Relaxed structures from a DFT study of O on N's site at the I2 stacking fault on (0001) in AlN (P63mc)

They can include metastable forms and reference structures, such as a clean host or a free molecule. Learned potentials proposed many of the starting structures, and made any amorphous part.

A guest at one site (Al120N119O, charge +1), relaxed in r2SCAN:
240
Lattice="9.3213 -5.3817 0 0 10.7633 0 -1.5536 -0.8969 24.9637" pbc="T T T"
N 4.661 -2.691 1.873
N 7.768 -2.691 1.873
N 0 0 1.874
N 3.107 0 1.873
N 6.215 0 1.872
N 1.554 2.691 1.873
N 4.661 2.691 1.873
N 7.768 2.691 1.873
N 0 5.382 1.873
N 3.107 5.382 1.872
N 6.215 5.382 1.873
N 1.554 8.073 1.873
Al 6.215 -3.588 2.462
Al 1.554 -0.897 2.463
Al 4.661 -0.897 2.462
Al 7.768 -0.897 2.462
Al 0 1.794 2.463
Al 3.107 1.794 2.462
Al 6.215 1.794 2.462
Al 1.554 4.485 2.462
Al 4.661 4.485 2.462
Al 7.768 4.485 2.463
Al 0 7.176 2.462
Al 3.108 7.176 2.462
N 6.215 -3.588 4.364
N 1.553 -0.896 4.367
N 4.661 -0.897 4.363
N 7.768 -0.897 4.363
N 0 1.793 4.367
N 3.107 1.794 4.364
N 6.215 1.794 4.363
N 1.554 4.485 4.363
N 4.661 4.485 4.363
N 7.769 4.485 4.367
N 0 7.176 4.364
N 3.107 7.176 4.363
Al 4.661 -2.691 4.948
Al 7.767 -2.69 4.948
Al 3.109 0 4.948
Al 6.215 0 4.947
Al 1.555 2.692 4.948
Al 4.661 2.691 4.948
Al 7.768 2.69 4.948
Al 0 5.381 4.948
Al 3.108 5.382 4.947
Al 6.214 5.382 4.948
Al 1.554 8.072 4.948
Al 0 0 4.951
N 4.661 -2.691 6.85
N 7.769 -2.69 6.853
N 0 0 6.864
N 3.108 0 6.853
N 6.215 0 6.85
N 1.554 2.691 6.853
N 4.661 2.691 6.85
N 7.768 2.691 6.853
N 0 5.382 6.85
N 3.108 5.382 6.85
N 6.215 5.381 6.853
N 1.554 8.073 6.853
Al 6.213 -3.587 7.433
Al 1.559 -0.9 7.428
Al 4.663 -0.898 7.434
Al 7.768 -0.895 7.434
Al 0 1.8 7.428
Al 3.109 1.795 7.433
Al 6.213 1.793 7.434
Al 1.554 4.487 7.434
Al 4.659 4.484 7.434
Al 7.763 4.482 7.428
Al 0 7.174 7.433
Al 3.109 7.174 7.434
N 6.215 -3.588 9.337
N 4.66 -0.897 9.338
N 7.769 -0.898 9.338
N 3.108 1.794 9.337
N 6.215 1.795 9.338
N 1.553 4.484 9.338
N 4.662 4.485 9.338
N 0 7.176 9.337
N 3.107 7.177 9.338
N 1.551 -0.895 9.35
N 0 1.79 9.35
N 7.772 4.487 9.35
Al 0 0 9.836
Al 4.66 -2.69 9.925
Al 7.762 -2.686 9.92
Al 3.115 0.004 9.92
Al 6.215 0 9.923
Al 1.561 2.696 9.92
Al 4.662 2.691 9.925
Al 7.768 2.683 9.92
Al 0 5.381 9.925
Al 3.108 5.382 9.923
Al 6.207 5.385 9.92
Al 1.555 8.065 9.92
N 4.664 -2.692 11.838
N 7.779 -2.702 11.835
O 0 0 11.839
N 3.093 -0.004 11.835
N 6.215 0 11.836
N 1.543 2.68 11.835
N 4.658 2.689 11.838
N 7.773 2.706 11.835
N 0 5.385 11.838
N 3.108 5.382 11.836
N 6.23 5.378 11.835
N 1.55 8.088 11.835
Al 6.213 -1.791 12.449
Al 4.664 0.897 12.449
Al 7.767 0.894 12.449
Al 3.109 3.591 12.449
Al 1.556 6.276 12.449
Al 4.658 6.279 12.449
Al 7.717 -4.455 12.466
Al 3.115 -1.798 12.453
Al 1.605 0.927 12.466
Al 0 3.597 12.453
Al 6.207 3.584 12.453
Al 0 8.91 12.466
N 7.78 -4.491 14.337
N 1.543 0.891 14.337
N 0 8.983 14.337
N 3.109 -1.795 14.352
N 6.219 -1.796 14.351
N 4.657 0.894 14.351
N 7.768 0.902 14.351
N 0 3.59 14.352
N 3.103 3.586 14.351
N 6.213 3.587 14.352
N 1.554 6.283 14.351
N 4.665 6.276 14.351
Al 6.213 -3.587 14.97
Al 1.561 -0.901 14.972
Al 4.664 -0.899 14.97
Al 7.768 -0.893 14.97
Al 0 1.802 14.972
Al 3.109 1.795 14.97
Al 6.211 1.793 14.97
Al 1.554 4.488 14.97
Al 4.658 4.483 14.97
Al 7.761 4.481 14.972
Al 0 7.174 14.97
Al 3.111 7.174 14.97
N 6.219 -3.59 16.855
N 1.553 -0.896 16.856
N 4.662 -0.898 16.858
N 7.769 -0.895 16.858
N 0 1.793 16.856
N 3.104 1.792 16.855
N 6.213 1.794 16.858
N 1.553 4.486 16.858
N 4.66 4.484 16.858
N 7.769 4.485 16.856
N 0 7.18 16.855
N 3.109 7.176 16.858
Al 7.769 -4.485 17.467
Al 3.109 -1.794 17.464
Al 6.216 -1.794 17.464
Al 1.553 0.897 17.467
Al 4.66 0.896 17.464
Al 7.768 0.898 17.464
Al 0 3.59 17.464
Al 3.106 3.588 17.464
Al 6.213 3.587 17.464
Al 1.555 6.28 17.464
Al 4.662 6.278 17.464
Al 0 8.971 17.467
N 7.769 -4.485 19.355
N 3.107 -1.793 19.354
N 6.215 -1.794 19.354
N 1.553 0.897 19.355
N 4.66 0.897 19.354
N 7.769 0.898 19.354
N 0 3.587 19.354
N 3.107 3.587 19.354
N 6.215 3.588 19.354
N 1.554 6.279 19.354
N 4.662 6.279 19.354
N 0 8.97 19.355
Al 6.215 -3.588 19.958
Al 1.554 -0.897 19.959
Al 4.661 -0.897 19.957
Al 7.768 -0.897 19.957
Al 0 1.794 19.959
Al 3.108 1.794 19.958
Al 6.214 1.794 19.957
Al 1.554 4.485 19.957
Al 4.661 4.485 19.957
Al 7.768 4.485 19.959
Al 0 7.176 19.958
Al 3.108 7.176 19.957
N 4.661 -0.897 21.85
N 7.768 -0.897 21.85
N 6.214 1.794 21.85
N 1.554 4.485 21.85
N 4.661 4.485 21.85
N 3.108 7.176 21.85
N 6.215 -3.588 21.85
N 1.554 -0.897 21.851
N 0 1.794 21.851
N 3.107 1.794 21.851
N 7.768 4.485 21.851
N 0 7.176 21.85
Al 7.768 -4.485 22.45
Al 3.108 -1.794 22.449
Al 6.215 -1.794 22.449
Al 1.554 0.897 22.45
Al 4.661 0.897 22.449
Al 7.768 0.897 22.449
Al 0 3.588 22.449
Al 3.107 3.588 22.449
Al 6.214 3.588 22.449
Al 1.554 6.279 22.449
Al 4.661 6.279 22.449
Al 0 8.97 22.45
N 7.768 -4.485 24.345
N 3.107 -1.794 24.344
N 6.215 -1.794 24.344
N 1.554 0.897 24.345
N 4.661 0.897 24.344
N 7.768 0.897 24.344
N 0 3.588 24.344
N 3.108 3.588 24.344
N 6.215 3.588 24.345
N 1.554 6.279 24.344
N 4.661 6.279 24.344
N 0 8.97 24.345
Al 6.215 -3.588 24.938
Al 1.554 -0.897 24.939
Al 4.661 -0.897 24.938
Al 7.768 -0.897 24.938
Al 0 1.794 24.939
Al 3.107 1.794 24.938
Al 6.215 1.794 24.938
Al 1.554 4.485 24.938
Al 4.661 4.485 24.938
Al 7.768 4.485 24.939
Al 0 7.176 24.938
Al 3.108 7.176 24.938

A guest at one site (Al120N119O, charge +1), relaxed in r2SCAN:
240
Lattice="9.3213 -5.3817 0 0 10.7633 0 -1.5536 -0.8969 24.9637" pbc="T T T"
N 4.661 -2.69 1.871
N 7.768 -2.69 1.871
N 0.001 0 1.872
N 3.108 0 1.872
N 6.215 0 1.871
N 1.554 2.691 1.872
N 4.661 2.691 1.872
N 7.769 2.691 1.871
N 0.001 5.382 1.871
N 3.108 5.382 1.871
N 6.215 5.382 1.871
N 1.554 8.073 1.871
Al 6.215 -3.587 2.465
Al 1.554 -0.897 2.466
Al 4.661 -0.897 2.465
Al 7.768 -0.897 2.465
Al 0.001 1.794 2.466
Al 3.108 1.794 2.466
Al 6.215 1.794 2.465
Al 1.554 4.485 2.465
Al 4.661 4.485 2.465
Al 7.768 4.485 2.465
Al 0.001 7.176 2.465
Al 3.108 7.176 2.465
N 6.215 -3.587 4.363
N 1.554 -0.896 4.364
N 4.661 -0.896 4.363
N 7.768 -0.896 4.363
N 0.001 1.794 4.364
N 3.108 1.794 4.364
N 6.215 1.794 4.363
N 1.554 4.485 4.363
N 4.661 4.485 4.363
N 7.769 4.485 4.363
N 0.001 7.176 4.363
N 3.108 7.176 4.363
Al 4.661 -2.69 4.952
Al 7.768 -2.69 4.952
Al 0.001 0 4.953
Al 3.108 0 4.953
Al 6.215 0 4.952
Al 1.554 2.691 4.953
Al 4.661 2.691 4.952
Al 7.768 2.691 4.952
Al 0.001 5.382 4.952
Al 3.108 5.382 4.952
Al 6.215 5.382 4.952
Al 1.554 8.073 4.952
N 4.661 -2.69 6.853
N 7.769 -2.69 6.853
N 0.001 0.001 6.854
N 3.108 0.001 6.854
N 6.215 0.001 6.852
N 1.554 2.692 6.854
N 4.661 2.691 6.853
N 7.768 2.692 6.852
N 0.001 5.382 6.852
N 3.108 5.382 6.852
N 6.215 5.382 6.852
N 1.554 8.074 6.853
Al 6.215 -3.587 7.437
Al 1.554 -0.897 7.437
Al 4.662 -0.897 7.438
Al 7.768 -0.896 7.437
Al 0 1.795 7.437
Al 3.108 1.795 7.437
Al 6.215 1.795 7.437
Al 1.554 4.486 7.438
Al 4.661 4.486 7.437
Al 7.768 4.485 7.438
Al 0 7.176 7.437
Al 3.108 7.176 7.437
N 6.215 -3.587 9.34
N 1.554 -0.896 9.344
N 4.661 -0.896 9.343
N 7.768 -0.896 9.34
N 0.001 1.794 9.344
N 3.107 1.794 9.344
N 6.215 1.795 9.34
N 1.554 4.485 9.343
N 4.661 4.486 9.34
N 7.769 4.486 9.343
N 0.001 7.176 9.34
N 3.108 7.176 9.34
Al 4.661 -2.692 9.924
Al 7.766 -2.689 9.923
Al -0.002 -0.001 9.917
Al 3.11 -0.001 9.917
Al 6.216 0.001 9.924
Al 1.554 2.694 9.917
Al 4.664 2.693 9.923
Al 7.768 2.69 9.924
Al -0.001 5.383 9.924
Al 3.109 5.383 9.924
Al 6.214 5.383 9.924
Al 1.554 8.07 9.923
N 4.66 -2.69 11.841
N 7.768 -2.69 11.84
N 6.213 0.001 11.841
N 4.662 2.691 11.84
N 7.77 2.692 11.841
N 0.001 5.38 11.841
N 3.108 5.38 11.841
N 6.216 5.383 11.841
N 1.554 8.072 11.84
N 0.006 0.003 11.855
N 3.103 0.003 11.855
N 1.554 2.685 11.855
Al 7.762 -4.48 12.437
Al 3.108 -1.801 12.437
Al 6.214 -1.793 12.441
Al 1.554 0.897 12.365
Al 4.668 0.901 12.437
Al 7.768 0.897 12.44
Al -0.006 3.592 12.437
Al 3.115 3.592 12.437
Al 6.216 3.589 12.441
Al 1.554 6.277 12.441
Al 4.661 6.279 12.44
Al 0.001 8.962 12.437
N 7.784 -4.488 14.351
N 3.103 -1.779 14.351
N 6.217 -1.795 14.353
O 1.554 0.897 14.352
N 4.646 0.894 14.351
N 7.769 0.897 14.352
N 0.011 3.576 14.351
N 3.097 3.576 14.351
N 6.213 3.587 14.353
N 1.554 6.281 14.353
N 4.661 6.279 14.352
N 0.006 8.985 14.351
Al 6.212 -3.588 14.964
Al 1.554 -0.956 14.982
Al 4.669 -0.901 14.967
Al 7.767 -0.894 14.964
Al -0.051 1.824 14.982
Al 3.16 1.824 14.982
Al 6.218 1.794 14.964
Al 1.554 4.493 14.967
Al 4.663 4.487 14.964
Al 7.761 4.481 14.967
Al -0.001 7.173 14.964
Al 3.109 7.173 14.964
N 1.554 -0.882 16.844
N 0.013 1.787 16.844
N 3.095 1.787 16.844
N 6.219 -3.59 16.853
N 4.663 -0.898 16.855
N 7.772 -0.9 16.853
N 6.211 1.792 16.853
N 1.554 4.486 16.855
N 4.657 4.482 16.853
N 7.767 4.484 16.855
N 0.001 7.18 16.853
N 3.108 7.18 16.853
Al 7.766 -4.49 17.463
Al 3.114 -1.794 17.463
Al 6.218 -1.796 17.461
Al 1.554 0.897 17.483
Al 4.664 0.892 17.463
Al 7.769 0.897 17.459
Al 0.004 3.593 17.463
Al 3.105 3.593 17.464
Al 6.212 3.586 17.461
Al 1.554 6.282 17.461
Al 4.661 6.279 17.459
Al -0.005 8.969 17.463
N 7.772 -4.484 19.349
N 3.105 -1.792 19.349
N 6.215 -1.794 19.349
N 4.658 0.898 19.349
N 7.769 0.897 19.348
N 0.001 3.584 19.349
N 3.107 3.585 19.349
N 6.215 3.588 19.349
N 1.554 6.278 19.349
N 4.661 6.279 19.348
N 0.003 8.971 19.349
N 1.554 0.897 19.357
Al 6.215 -3.588 19.955
Al 1.554 -0.899 19.964
Al 4.661 -0.897 19.956
Al 7.768 -0.897 19.955
Al -0.001 1.795 19.964
Al 3.11 1.795 19.964
Al 6.215 1.794 19.955
Al 1.554 4.485 19.956
Al 4.662 4.485 19.955
Al 7.769 4.485 19.956
Al 0.001 7.175 19.955
Al 3.108 7.175 19.955
N 6.215 -3.588 21.845
N 1.554 -0.897 21.85
N 4.661 -0.897 21.846
N 7.769 -0.897 21.845
N 0.001 1.794 21.85
N 3.108 1.794 21.85
N 6.215 1.794 21.845
N 1.554 4.485 21.846
N 4.661 4.485 21.845
N 7.769 4.485 21.846
N 0.001 7.176 21.845
N 3.108 7.176 21.845
Al 6.215 -1.794 22.448
Al 7.769 0.897 22.448
Al 6.215 3.588 22.448
Al 1.554 6.279 22.448
Al 4.661 6.279 22.448
Al 7.768 -4.485 22.451
Al 3.109 -1.794 22.451
Al 1.554 0.897 22.453
Al 4.662 0.897 22.451
Al 0.001 3.589 22.451
Al 3.108 3.589 22.451
Al 0 8.969 22.451
N 7.768 -4.485 24.342
N 3.108 -1.794 24.342
N 6.215 -1.794 24.341
N 1.554 0.897 24.344
N 4.662 0.897 24.342
N 7.769 0.897 24.341
N 0.001 3.588 24.342
N 3.108 3.588 24.342
N 6.215 3.588 24.341
N 1.554 6.279 24.341
N 4.661 6.279 24.341
N 0 8.97 24.342
Al 6.215 -3.587 24.94
Al 1.554 -0.897 24.941
Al 4.662 -0.897 24.94
Al 7.768 -0.896 24.94
Al 0 1.794 24.941
Al 3.108 1.794 24.941
Al 6.215 1.794 24.94
Al 1.554 4.485 24.94
Al 4.662 4.485 24.94
Al 7.768 4.485 24.941
Al 0.001 7.176 24.94
Al 3.108 7.176 24.94

A guest at one site (Al120N119O, charge +1), relaxed in r2SCAN:
240
Lattice="9.3213 -5.3817 0 0 10.7633 0 -1.5536 -0.8969 24.9637" pbc="T T T"
N 4.661 -2.691 1.872
N 7.769 -2.692 1.872
N 0.001 0 1.873
N 3.108 0.001 1.876
N 6.215 0 1.873
N 1.555 2.69 1.876
N 4.66 2.69 1.876
N 7.768 2.69 1.872
N 0.001 5.381 1.872
N 3.108 5.381 1.873
N 6.214 5.381 1.872
N 1.554 8.073 1.872
Al 6.215 -3.588 2.457
Al 1.554 -0.898 2.458
Al 4.662 -0.898 2.458
Al 7.769 -0.898 2.457
Al 0 1.793 2.458
Al 3.108 1.793 2.461
Al 6.215 1.793 2.458
Al 1.554 4.485 2.458
Al 4.661 4.485 2.458
Al 7.768 4.484 2.457
Al 0.001 7.175 2.456
Al 3.108 7.176 2.457
N 6.215 -3.589 4.36
N 1.555 -0.898 4.364
N 4.661 -0.898 4.364
N 7.769 -0.898 4.359
N 0.001 1.794 4.364
N 3.108 1.793 4.375
N 6.214 1.794 4.364
N 1.554 4.483 4.364
N 4.662 4.483 4.364
N 7.768 4.484 4.359
N 0.001 7.175 4.36
N 3.108 7.175 4.359
Al 4.662 -2.694 4.944
Al 7.767 -2.691 4.944
Al -0.001 -0.002 4.943
Al 3.108 -0.006 4.94
Al 6.217 -0.002 4.943
Al 1.549 2.693 4.94
Al 4.666 2.693 4.94
Al 7.77 2.691 4.944
Al -0.001 5.382 4.943
Al 3.108 5.383 4.943
Al 6.216 5.382 4.944
Al 1.554 8.07 4.944
N 4.661 -2.69 6.847
N 7.77 -2.693 6.847
N -0.001 -0.002 6.846
N 6.217 -0.002 6.846
N 7.767 2.689 6.847
N 0.002 5.38 6.847
N 3.108 5.383 6.846
N 6.214 5.38 6.847
N 1.554 8.073 6.847
N 3.108 0.004 6.864
N 1.558 2.688 6.864
N 4.657 2.688 6.864
Al 6.215 -3.589 7.432
Al 1.545 -0.902 7.43
Al 4.67 -0.902 7.43
Al 7.771 -0.899 7.434
Al -0.007 1.787 7.43
Al 3.108 1.793 7.354
Al 6.223 1.787 7.43
Al 1.555 4.493 7.43
Al 4.66 4.493 7.43
Al 7.766 4.482 7.434
Al 0.001 7.175 7.432
Al 3.108 7.178 7.434
N 6.215 -3.589 9.332
N 1.556 -0.883 9.332
N 4.659 -0.883 9.332
N 7.772 -0.9 9.334
N 0.015 1.787 9.332
O 3.108 1.793 9.327
N 6.201 1.787 9.332
N 1.566 4.474 9.332
N 4.649 4.474 9.332
N 7.764 4.481 9.334
N 0.001 7.174 9.332
N 3.108 7.179 9.334
Al 4.664 -2.694 9.933
Al 7.765 -2.693 9.933
Al 3.108 -0.062 9.947
Al -0.009 -0.007 9.939
Al 6.224 -0.007 9.939
Al 1.501 2.72 9.947
Al 4.714 2.72 9.947
Al 7.771 2.689 9.933
Al 0 5.384 9.933
Al 3.108 5.392 9.939
Al 6.216 5.384 9.933
Al 1.552 8.069 9.933
N 4.662 -2.687 11.836
N 7.772 -2.695 11.836
N -0.002 -0.002 11.838
N 3.108 0.013 11.82
N 6.217 -0.002 11.838
N 1.566 2.683 11.82
N 4.649 2.683 11.82
N 7.764 2.687 11.836
N 0.005 5.379 11.836
N 3.108 5.384 11.838
N 6.21 5.379 11.836
N 1.553 8.077 11.836
Al 7.765 -4.488 12.456
Al 3.108 -1.797 12.455
Al 6.218 -1.797 12.456
Al 1.547 0.892 12.456
Al 4.668 0.892 12.456
Al 7.772 0.894 12.456
Al -0.001 3.588 12.455
Al 3.108 3.595 12.456
Al 6.216 3.588 12.455
Al 1.554 6.282 12.456
Al 4.661 6.282 12.456
Al -0.003 8.967 12.456
N 7.767 -4.487 14.355
N 3.108 -1.79 14.351
N 6.216 -1.795 14.355
N 1.555 0.897 14.35
N 4.661 0.897 14.35
N 7.769 0.895 14.355
N 0.005 3.585 14.351
N 3.108 3.586 14.35
N 6.21 3.585 14.351
N 1.554 6.28 14.355
N 4.661 6.28 14.355
N -0.001 8.968 14.355
Al 6.215 -3.588 14.973
Al 1.552 -0.898 14.971
Al 4.663 -0.898 14.971
Al 7.77 -0.899 14.971
Al -0.001 1.792 14.971
Al 3.108 1.793 14.971
Al 6.216 1.792 14.971
Al 1.555 4.486 14.971
Al 4.66 4.486 14.971
Al 7.766 4.483 14.971
Al 0 7.175 14.973
Al 3.108 7.177 14.971
N 6.215 -3.588 16.862
N 1.554 -0.897 16.861
N 4.661 -0.897 16.861
N 7.769 -0.898 16.861
N 0.001 1.793 16.861
N 3.107 1.793 16.86
N 6.214 1.793 16.861
N 1.554 4.484 16.861
N 4.66 4.484 16.861
N 7.767 4.483 16.861
N 0 7.175 16.862
N 3.107 7.176 16.861
Al 7.768 -4.486 17.464
Al 3.107 -1.794 17.464
Al 6.215 -1.794 17.464
Al 1.554 0.896 17.464
Al 4.661 0.896 17.464
Al 7.768 0.896 17.464
Al 0.001 3.587 17.464
Al 3.107 3.587 17.464
Al 6.214 3.587 17.464
Al 1.554 6.278 17.464
Al 4.661 6.278 17.464
Al 0 8.969 17.464
N 7.768 -4.486 19.357
N 3.107 -1.794 19.357
N 6.215 -1.794 19.357
N 1.554 0.896 19.357
N 4.661 0.896 19.357
N 7.768 0.896 19.357
N 0.001 3.587 19.357
N 3.107 3.587 19.357
N 6.214 3.587 19.357
N 1.554 6.278 19.357
N 4.661 6.278 19.357
N 0 8.969 19.357
Al 6.215 -3.588 19.956
Al 1.554 -0.897 19.956
Al 4.661 -0.898 19.956
Al 7.768 -0.898 19.956
Al 0 1.793 19.956
Al 3.107 1.793 19.957
Al 6.214 1.793 19.956
Al 1.554 4.484 19.956
Al 4.661 4.484 19.956
Al 7.768 4.484 19.956
Al 0 7.175 19.956
Al 3.107 7.175 19.956
N 6.215 -3.588 21.852
N 1.554 -0.897 21.852
N 4.661 -0.897 21.852
N 7.768 -0.898 21.852
N 0.001 1.793 21.852
N 3.107 1.793 21.852
N 6.214 1.793 21.852
N 1.554 4.484 21.852
N 4.661 4.484 21.852
N 7.768 4.484 21.852
N 0 7.175 21.852
N 3.107 7.175 21.852
Al 7.768 -4.485 22.446
Al 3.107 -1.794 22.446
Al 6.215 -1.794 22.446
Al 1.554 0.896 22.447
Al 4.661 0.896 22.446
Al 7.768 0.896 22.446
Al 0 3.587 22.446
Al 3.107 3.587 22.446
Al 6.215 3.587 22.446
Al 1.554 6.278 22.446
Al 4.661 6.278 22.446
Al 0 8.969 22.446
N 7.769 -4.485 24.345
N 3.107 -1.794 24.346
N 6.214 -1.794 24.345
N 1.554 0.896 24.346
N 4.661 0.897 24.346
N 7.768 0.896 24.345
N 0.001 3.587 24.346
N 3.107 3.587 24.346
N 6.215 3.587 24.345
N 1.554 6.278 24.345
N 4.661 6.278 24.345
N 0.001 8.969 24.345
Al 6.215 -3.588 24.934
Al 1.554 -0.897 24.936
Al 4.661 -0.897 24.935
Al 7.768 -0.897 24.934
Al 0.001 1.793 24.936
Al 3.107 1.793 24.936
Al 6.215 1.793 24.934
Al 1.554 4.484 24.935
Al 4.661 4.484 24.934
Al 7.768 4.484 24.935
Al 0 7.175 24.934
Al 3.108 7.175 24.934

A guest at one site (Al120N119O, charge +1), relaxed in r2SCAN:
240
Lattice="9.3213 -5.3817 0 0 10.7633 0 -1.5536 -0.8969 24.9637" pbc="T T T"
N 4.661 -2.691 1.868
N 7.768 -2.691 1.868
N 0 0 1.868
N 3.107 0 1.869
N 6.214 0 1.869
N 1.553 2.691 1.869
N 4.661 2.691 1.871
N 7.768 2.691 1.87
N 0 5.382 1.868
N 3.107 5.382 1.869
N 6.215 5.382 1.87
N 1.554 8.072 1.868
Al 6.214 -3.588 2.467
Al 1.553 -0.897 2.467
Al 4.661 -0.897 2.468
Al 7.768 -0.897 2.467
Al 0 1.794 2.467
Al 3.107 1.794 2.468
Al 6.215 1.794 2.468
Al 1.553 4.485 2.468
Al 4.661 4.485 2.468
Al 7.768 4.485 2.468
Al 0 7.175 2.467
Al 3.107 7.176 2.467
N 6.214 -3.588 4.362
N 1.554 -0.897 4.362
N 4.661 -0.897 4.362
N 7.768 -0.897 4.362
N 0 1.794 4.362
N 3.107 1.794 4.363
N 6.214 1.794 4.363
N 1.554 4.485 4.362
N 4.661 4.485 4.363
N 7.768 4.485 4.362
N 0 7.175 4.362
N 3.107 7.176 4.362
Al 4.661 -2.691 4.956
Al 7.768 -2.691 4.956
Al 0 0 4.956
Al 3.107 0 4.957
Al 6.214 0 4.956
Al 1.554 2.691 4.957
Al 4.661 2.691 4.957
Al 7.768 2.691 4.956
Al 0 5.382 4.956
Al 3.107 5.382 4.956
Al 6.214 5.382 4.956
Al 1.554 8.073 4.956
N 4.661 -2.691 6.854
N 7.768 -2.691 6.854
N 0 0 6.854
N 3.107 0 6.854
N 6.214 0 6.854
N 1.554 2.691 6.854
N 4.661 2.691 6.854
N 7.768 2.691 6.854
N 0 5.382 6.854
N 3.107 5.382 6.854
N 6.214 5.382 6.854
N 1.554 8.073 6.854
Al 6.214 -3.588 7.442
Al 1.554 -0.897 7.443
Al 4.661 -0.897 7.443
Al 7.768 -0.897 7.443
Al 0 1.794 7.443
Al 3.107 1.794 7.444
Al 6.214 1.794 7.443
Al 1.554 4.485 7.443
Al 4.661 4.485 7.443
Al 7.768 4.485 7.443
Al 0 7.176 7.442
Al 3.107 7.175 7.443
N 6.214 -3.588 9.342
N 1.554 -0.897 9.345
N 4.66 -0.897 9.345
N 7.767 -0.897 9.344
N 0 1.794 9.345
N 3.107 1.794 9.346
N 6.214 1.794 9.345
N 1.554 4.484 9.345
N 4.661 4.484 9.345
N 7.769 4.485 9.344
N 0 7.176 9.342
N 3.107 7.175 9.344
Al 4.661 -2.691 9.929
Al 7.767 -2.691 9.929
Al 0 0 9.929
Al 3.107 0 9.93
Al 6.214 0 9.929
Al 1.553 2.691 9.93
Al 4.661 2.691 9.93
Al 7.769 2.691 9.929
Al 0 5.382 9.929
Al 3.107 5.382 9.929
Al 6.215 5.382 9.929
Al 1.553 8.072 9.929
N 4.661 -2.692 11.845
N 7.767 -2.691 11.845
N 0.001 0.001 11.849
N 6.213 0.001 11.849
N 7.768 2.691 11.845
N -0.001 5.382 11.845
N 3.107 5.38 11.849
N 6.215 5.382 11.845
N 1.554 8.072 11.845
N 3.107 0.001 11.851
N 1.554 2.69 11.851
N 4.66 2.69 11.851
Al 7.767 -4.484 12.442
Al 3.107 -1.798 12.441
Al 6.214 -1.795 12.442
Al 1.552 0.896 12.438
Al 4.663 0.896 12.438
Al 7.769 0.898 12.442
Al -0.003 3.59 12.441
Al 3.107 3.59 12.438
Al 6.217 3.59 12.441
Al 1.552 6.279 12.442
Al 4.662 6.279 12.442
Al 0 8.968 12.442
N 7.77 -4.483 14.358
N 3.107 -1.796 14.357
N 6.212 -1.793 14.358
N 1.559 0.9 14.376
N 4.655 0.9 14.376
N 7.766 0.898 14.358
N -0.002 3.589 14.357
N 3.107 3.581 14.376
N 6.216 3.589 14.357
N 1.553 6.276 14.358
N 4.661 6.276 14.358
N 0.002 8.97 14.358
Al 3.107 1.794 14.888
Al 6.214 -3.588 14.956
Al 1.555 -0.906 14.953
Al 4.659 -0.906 14.953
Al 7.765 -0.895 14.957
Al -0.007 1.8 14.953
Al 6.221 1.8 14.953
Al 1.545 4.488 14.953
Al 4.669 4.488 14.953
Al 7.771 4.486 14.957
Al 0 7.175 14.956
Al 3.107 7.172 14.957
O 3.107 1.794 16.847
N 6.214 -3.588 16.855
N 1.565 -0.887 16.854
N 4.649 -0.888 16.854
N 7.764 -0.895 16.856
N 0.014 1.799 16.854
N 6.2 1.799 16.854
N 1.556 4.469 16.854
N 4.658 4.469 16.854
N 7.771 4.487 16.856
N 0 7.175 16.855
N 3.107 7.171 16.856
Al 7.765 -4.484 17.454
Al 3.107 -1.805 17.459
Al 6.215 -1.797 17.454
Al 1.501 0.866 17.47
Al 4.714 0.866 17.47
Al 7.771 0.897 17.454
Al -0.009 3.593 17.459
Al 3.107 3.649 17.47
Al 6.223 3.593 17.459
Al 1.551 6.281 17.454
Al 4.663 6.281 17.454
Al -0.001 8.966 17.454
N 7.772 -4.483 19.344
N 3.107 -1.796 19.347
N 6.21 -1.791 19.344
N 1.567 0.904 19.332
N 4.648 0.904 19.332
N 7.763 0.899 19.344
N -0.002 3.589 19.347
N 3.107 3.573 19.332
N 6.216 3.589 19.347
N 1.554 6.274 19.344
N 4.66 6.274 19.344
N 0.004 8.972 19.344
Al 6.214 -3.588 19.951
Al 1.557 -0.902 19.954
Al 4.658 -0.902 19.954
Al 7.765 -0.895 19.953
Al -0.003 1.799 19.954
Al 3.107 1.794 19.973
Al 6.217 1.799 19.954
Al 1.548 4.484 19.954
Al 4.666 4.484 19.954
Al 7.771 4.486 19.953
Al 0 7.175 19.951
Al 3.107 7.172 19.953
N 6.214 -3.588 21.84
N 1.554 -0.894 21.84
N 4.66 -0.894 21.84
N 7.768 -0.897 21.841
N 0.003 1.792 21.84
N 3.107 1.794 21.848
N 6.211 1.792 21.84
N 1.556 4.482 21.84
N 4.658 4.482 21.84
N 7.767 4.484 21.841
N 0 7.175 21.84
N 3.107 7.176 21.841
Al 7.768 -4.485 22.447
Al 3.107 -1.794 22.447
Al 6.215 -1.794 22.447
Al 7.768 0.897 22.447
Al 0 3.588 22.447
Al 6.214 3.588 22.447
Al 1.554 6.279 22.447
Al 4.661 6.279 22.447
Al 0 8.969 22.447
Al 1.552 0.896 22.455
Al 4.662 0.896 22.455
Al 3.107 3.589 22.455
N 7.768 -4.484 24.336
N 3.107 -1.794 24.337
N 6.214 -1.794 24.336
N 1.554 0.897 24.341
N 4.661 0.897 24.341
N 7.767 0.897 24.336
N 0 3.588 24.337
N 3.107 3.588 24.341
N 6.214 3.588 24.337
N 1.553 6.278 24.336
N 4.661 6.278 24.336
N 0.001 8.97 24.336
Al 6.214 -3.588 24.94
Al 1.554 -0.898 24.942
Al 4.661 -0.898 24.942
Al 7.767 -0.897 24.94
Al -0.001 1.794 24.942
Al 3.107 1.794 24.944
Al 6.215 1.794 24.942
Al 1.553 4.485 24.942
Al 4.661 4.485 24.942
Al 7.768 4.485 24.94
Al 0 7.175 24.94
Al 3.107 7.175 24.94
